Relaxed point defects in Ti4CN3 (Pm-3m)

Each is one defect in a periodic cell, named by the atoms that it adds and removes. Nearby atoms may have rearranged, and its site needn't be the most stable one. Unless it was free, the lattice is the bulk crystal's, which may come from another functional.

Ge in place of one Ti atom (C9GeN27Ti35), relaxed in r2SCAN:
72
Lattice="0 -4.254 -8.508 -8.508 0 4.254 -4.254 8.508 0" pbc="T T T"
Ti -4.253 -2.111 -6.374
C -2.125 -2.129 -6.383
N -4.261 0.005 -6.391
Ti -2.134 -0.001 -6.365
C -6.379 2.127 -6.383
Ti -4.252 2.106 -6.353
Ti -6.412 4.254 -6.365
N -4.254 4.253 -6.441
N -8.507 -2.187 -4.254
Ti -6.36 -2.099 -4.256
Ti -2.143 -2.12 -4.255
N 0 -2.127 -4.254
N -6.389 -0.001 -4.254
Ti -4.243 -0.011 -4.265
Ti -10.619 2.096 -4.254
N -8.507 2.133 -4.25
Ti -6.387 2.109 -4.255
N -4.254 2.135 -4.255
Ti -2.127 2.127 -4.254
Ti -8.464 4.25 -4.276
N -10.695 4.254 -4.253
N -6.375 4.25 -4.253
N -4.259 -2.137 -4.247
Ti -8.53 0.044 -4.25
N -2.117 0.007 -4.249
Ti -4.258 4.276 -4.21
Ti -4.254 6.365 -2.158
Ti -8.508 -2.111 -2.096
C -6.381 -2.129 -2.129
Ti -4.254 -2.127 -2.127
N -8.504 0.001 -2.133
Ti -6.363 -0.001 -2.121
N -4.253 0 -2.119
Ti -2.155 -0.002 -2.148
C -10.637 2.129 -2.127
Ti -8.509 2.121 -2.109
C -6.381 2.127 -2.127
Ti -4.253 2.133 -2.145
C -2.125 2.125 -2.127
Ti -10.607 4.256 -2.106
N -8.509 4.254 -2.135
Ti -6.399 4.255 -2.133
N -4.258 4.253 -2.121
C -6.381 6.383 -2.125
Ti -8.504 -0.022 -0.044
N -6.387 0.004 -0.001
Ti -4.298 0.004 0.022
N -2.067 0 -0.001
Ge 0 0 0
N -8.508 2.119 0.001
Ti -6.375 2.145 0.001
N -4.255 2.121 -0.004
Ti -2.143 2.158 0
N -10.645 4.247 -0.005
Ti -4.232 4.21 -0.004
Ti -8.519 4.265 0.011
N -6.373 4.255 0
N -2.127 4.254 0
Ti -10.619 6.374 0.001
N -8.503 6.391 -0.007
Ti -6.402 6.353 0.002
N -4.255 6.441 0
Ti -6.35 0 2.111
N -4.254 0 2.127
Ti -8.51 2.148 2.099
C -6.383 2.127 2.129
N -8.501 4.249 2.137
Ti -10.628 4.255 2.111
Ti -6.381 4.254 2.127
C -10.637 6.383 2.129
Ti -8.509 6.365 2.12
N -8.508 0.001 2.187
